Relaxed surfaces of PtNi5Zn2 (P-4m2)

Miller indices refer to the conventional cell with roughly a = 3.6 Å, c = 7.2 Å. A slab's termination, or an adsorbate's site, needn't be the most stable one. Unless it was free, the lattice is the bulk crystal's, which may come from another functional.

A (112) slab (25 Ni, 5 Pt and 10 Zn atoms, net moment 16 μB), relaxed in r2SCAN:
40
Lattice="5.1841 0 0 0 8.705 0 0 0 22.6392" pbc="T T F"
Zn 1.297 3.324 7.014
Zn 1.311 7.781 7.077
Ni 3.912 3.325 7.204
Ni 2.605 5.627 7.214
Pt 5.177 5.575 7.159
Ni 2.607 1.19 7.26
Ni 5.167 1.193 7.262
Ni 3.873 7.791 7.272
Ni 1.288 1.843 9.189
Zn 3.876 1.811 9.245
Ni 0.006 4.053 9.234
Pt 2.576 4.055 9.23
Ni 0.023 8.398 9.244
Ni 2.563 8.388 9.236
Ni 1.298 6.298 9.255
Zn 3.9 6.286 9.304
Zn 1.296 0.296 11.28
Ni 3.885 0.289 11.281
Pt 0.006 2.53 11.32
Ni 2.588 2.53 11.32
Ni 0.011 6.883 11.32
Ni 2.579 6.883 11.32
Zn 1.296 4.765 11.359
Ni 3.885 4.772 11.358
Zn 3.9 7.48 13.335
Ni 0.006 1.008 13.405
Pt 2.576 1.006 13.409
Zn 3.876 3.25 13.394
Ni 0.023 5.368 13.396
Ni 2.563 5.378 13.403
Ni 1.298 7.467 13.384
Ni 1.288 3.218 13.45
Ni 3.912 1.736 15.436
Ni 2.607 3.871 15.379
Ni 5.167 3.868 15.377
Ni 3.873 5.975 15.367
Ni 2.605 8.139 15.425
Pt 5.177 8.191 15.48
Zn 1.297 1.737 15.625
Zn 1.311 5.985 15.563

A (001) slab (10 Ni, 2 Pt and 4 Zn atoms, net moment 6.1 μB), relaxed in r2SCAN with the first 8 atoms held:
16
Lattice="3.6657 0 0 0 3.6657 0 0 0 26.3864" pbc="T T F"
Ni 0 0 10.607
Ni 1.833 1.833 10.607
Ni 1.833 0 12.283
Zn 0 1.833 12.279
Pt 0 0 14.103
Ni 1.833 1.833 14.103
Zn 1.833 0 15.927
Ni 0 1.833 15.923
Pt 0 0 7.117
Ni 1.833 1.833 7.181
Zn 1.833 0 8.926
Ni 0 1.833 8.896
Ni 0 0 17.608
Ni 1.833 1.833 17.61
Ni 1.833 0 19.157
Zn 0 1.833 19.306

A (113) slab (60 Ni, 12 Pt and 24 Zn atoms, net moment 38.4 μB), relaxed in r2SCAN:
96
Lattice="5.1841 0 0 0 20.9161 0 0 0 24.6194" pbc="T T F"
Pt 2.588 19.033 7.22
Ni 5.167 19.12 7.28
Zn 3.883 0.274 7.517
Ni 1.268 0.221 7.726
Zn 1.295 10.675 7.673
Ni 3.889 10.805 7.795
Ni 0.01 2.267 8.101
Ni 2.571 2.277 8.106
Ni 0.008 12.771 8.068
Ni 2.586 12.768 8.065
Zn 3.888 4.389 8.235
Zn 1.311 14.882 8.204
Ni 1.314 4.35 8.431
Ni 3.92 14.829 8.404
Pt 0 17.02 8.718
Pt 2.586 6.543 8.841
Ni 2.607 17.035 8.806
Ni 0.014 6.586 8.895
Zn 3.905 8.711 9.186
Ni 1.281 8.697 9.295
Zn 1.296 19.199 9.4
Ni 3.899 19.216 9.351
Ni 2.609 0.386 9.773
Ni 5.153 0.377 9.76
Ni 0.014 10.78 9.762
Ni 2.576 10.774 9.76
Ni 3.877 2.497 10.113
Ni 1.295 12.934 10.097
Zn 3.878 12.888 10.118
Zn 1.279 2.453 10.16
Ni 0.012 15.112 10.524
Pt 2.584 15.112 10.523
Ni 2.594 4.651 10.565
Pt 5.166 4.66 10.556
Ni 3.894 6.866 11.047
Ni 1.298 17.289 11.005
Zn 3.909 17.295 10.997
Zn 1.308 6.85 11.075
Ni 2.601 8.93 11.429
Ni 5.176 8.923 11.418
Ni 2.598 19.379 11.483
Ni 5.181 19.383 11.485
Ni 1.295 0.542 11.878
Zn 3.889 0.558 11.876
Zn 1.292 11.01 11.852
Ni 3.885 11.008 11.858
Pt 2.593 2.747 12.325
Ni 5.18 2.751 12.322
Pt 0.001 13.209 12.294
Ni 2.588 13.205 12.298
Zn 1.297 15.398 12.743
Ni 3.887 15.413 12.741
Ni 1.293 4.948 12.761
Zn 3.884 4.945 12.768
Ni 0.006 17.492 13.136
Ni 2.589 17.489 13.134
Ni 0.009 7.026 13.19
Ni 2.584 7.032 13.201
Zn 3.9 9.106 13.544
Ni 1.302 9.09 13.572
Zn 1.317 19.576 13.622
Ni 3.89 19.583 13.614
Ni 2.604 0.843 14.095
Pt 5.176 0.844 14.097
Ni 0.002 11.304 14.054
Pt 2.574 11.296 14.063
Ni 3.887 3.022 14.523
Zn 1.286 3.067 14.501
Ni 1.285 13.459 14.506
Zn 3.871 13.503 14.46
Ni 0.017 15.569 14.846
Ni 2.606 5.176 14.858
Ni 5.168 5.182 14.86
Ni 2.561 15.578 14.859
Zn 3.888 17.672 15.219
Ni 3.873 7.259 15.325
Ni 1.307 17.656 15.269
Zn 1.313 7.245 15.433
Ni 2.607 9.369 15.724
Pt 5.178 9.413 15.779
Ni 0.015 19.837 15.814
Pt 2.592 19.852 15.901
Ni 1.328 1.126 16.215
Ni 3.906 11.606 16.188
Zn 3.903 1.074 16.415
Zn 1.296 11.567 16.384
Ni 2.602 13.689 16.519
Ni 5.163 13.678 16.514
Ni 2.6 3.185 16.551
Ni 5.178 3.188 16.554
Ni 1.297 5.151 16.824
Zn 3.887 5.28 16.946
Ni 3.861 15.734 16.894
Zn 1.291 15.682 17.102
Ni 2.575 17.752 17.34
Pt 5.18 17.838 17.4
